Relaxed surfaces of NbTiO4 (I-4m2)

Miller indices refer to the conventional cell with roughly a = 3.9 Å, c = 9.7 Å. A slab's termination, or an adsorbate's site, needn't be the most stable one. Unless it was free, the lattice is the bulk crystal's, which may come from another functional.

A (100) slab (6 Nb, 24 O and 6 Ti atoms, net moment 3.3 μB), relaxed in r2SCAN:
36
Lattice="3.9039 0 0 0 9.7407 0 0 0 24.5398" pbc="T T F"
O 1.952 0.357 7.195
O 0 2.053 7.15
O 1.952 4.246 7.38
O 0 7.891 7.478
Nb 0 0.036 7.602
Ti 1.952 2.38 7.57
Nb 1.952 4.888 9.138
O 1.952 2.685 9.337
O 0 5.253 9.285
Ti 0 7.296 9.266
O 1.952 6.851 9.353
O 0 9.556 9.424
O 1.952 4.407 11.16
O 0 7.802 11.258
O 1.952 0.414 11.441
O 0 2.038 11.359
Ti 1.952 2.434 11.367
Nb 0 0.029 11.479
Nb 1.952 4.899 13.061
O 0 5.284 13.099
O 1.952 6.908 13.181
Ti 0 7.305 13.172
O 1.952 2.932 13.282
O 0 9.277 13.38
O 1.952 4.686 15.116
O 0 1.981 15.187
O 0 7.555 15.203
O 1.952 0.382 15.255
Ti 1.952 2.425 15.273
Nb 0 0.018 15.402
Nb 1.952 4.907 16.938
Ti 0 7.25 16.969
O 1.952 3.021 17.062
O 0 9.117 17.16
O 0 5.227 17.345
O 1.952 6.923 17.389

A (101) slab (3 Nb, 12 O and 3 Ti atoms, net moment 2.3 μB), relaxed in r2SCAN with the first 6 atoms held:
18
Lattice="3.9039 0 0 -1.952 5.2469 0 0 0 24.4342" pbc="T T F"
O 1.952 0.48 11.014
Nb 1.952 2.342 11.76
O 0 2.721 11.912
O 1.952 4.205 12.507
Ti 0 4.603 12.666
O 1.952 1.238 13.42
O 1.952 2.068 7.409
Nb 1.952 3.758 8.228
O 0 4.225 8.153
O 0 0.474 8.794
Ti 1.952 0.863 8.906
O 1.952 2.788 9.831
O 0 4.222 14.563
Nb 1.952 0.889 15.496
O 0 1.29 15.531
Ti 0 3.259 16.102
O 1.952 2.76 16.233
O 0 4.918 16.945

A (103) slab (5 Nb, 20 O and 5 Ti atoms, net moment 2 μB), relaxed in r2SCAN with the first 10 atoms held:
30
Lattice="3.9039 0 0 -1.952 7.6165 0 0 0 26.6376" pbc="T T F"
O 1.952 5.898 11.429
Ti 0 6.172 11.759
Nb 1.952 1.614 12.383
O 0 1.874 12.696
O 0 4.946 13.336
O 0 7.469 13.317
O 1.952 2.897 13.925
Ti 0 3.171 14.255
Nb 0 6.229 14.879
O 1.952 6.489 15.192
O 1.952 0.475 7.602
Nb 0 0.13 7.867
O 1.952 3.304 8.43
O 1.952 6.002 8.4
O 0 1.575 9.262
Ti 1.952 1.599 9.291
Nb 1.952 4.572 9.778
O 0 4.906 10.171
O 1.952 0.323 10.856
O 1.952 2.919 10.933
O 0 1.899 15.699
O 0 4.459 15.763
O 0 7.562 16.383
Ti 0 0.277 16.762
O 1.952 3.439 17.298
Nb 0 3.204 17.423
O 1.952 6.338 18.004
O 0 1.487 18.189
Ti 1.952 4.793 18.727
O 0 4.406 19.118

A (102) slab (7 Nb, 28 O and 7 Ti atoms, net moment 2.9 μB), relaxed in r2SCAN with the first 20 atoms held:
42
Lattice="3.9039 0 0 0 12.4837 0 0 0 25.4414" pbc="T T F"
Ti 0 6.921 10.436
Nb 0 10.042 10.436
O 1.952 1.014 10.704
O 1.952 10.36 10.691
O 0 8.503 11.704
O 0 11.608 11.691
Nb 1.952 2.579 11.959
Ti 1.952 11.942 11.959
O 0 2.897 12.214
O 0 6.035 12.227
O 1.952 1.04 13.227
O 1.952 4.145 13.214
Ti 0 4.479 13.482
Nb 0 7.6 13.482
O 1.952 7.918 13.737
O 1.952 11.056 13.75
O 0 9.166 14.737
O 0 6.061 14.75
Nb 1.952 0.138 15.005
Ti 1.952 9.5 15.005
O 1.952 0.518 7.501
O 1.952 3.592 7.707
Nb 0 0.212 7.868
O 0 11.089 8.744
O 0 1.978 8.844
Ti 1.952 1.942 8.899
Nb 1.952 4.92 8.958
O 0 5.411 9.06
O 0 8.425 9.342
O 1.952 6.596 10.217
O 1.952 3.607 10.277
O 0 3.517 15.146
O 0 0.538 15.204
O 1.952 11.084 16.11
O 1.952 1.715 16.345
Ti 0 2.245 16.384
O 1.952 5.272 16.526
O 1.952 8.286 16.539
Nb 0 5.194 16.61
Ti 1.952 6.932 17.589
O 0 3.553 17.66
O 0 6.644 18.054
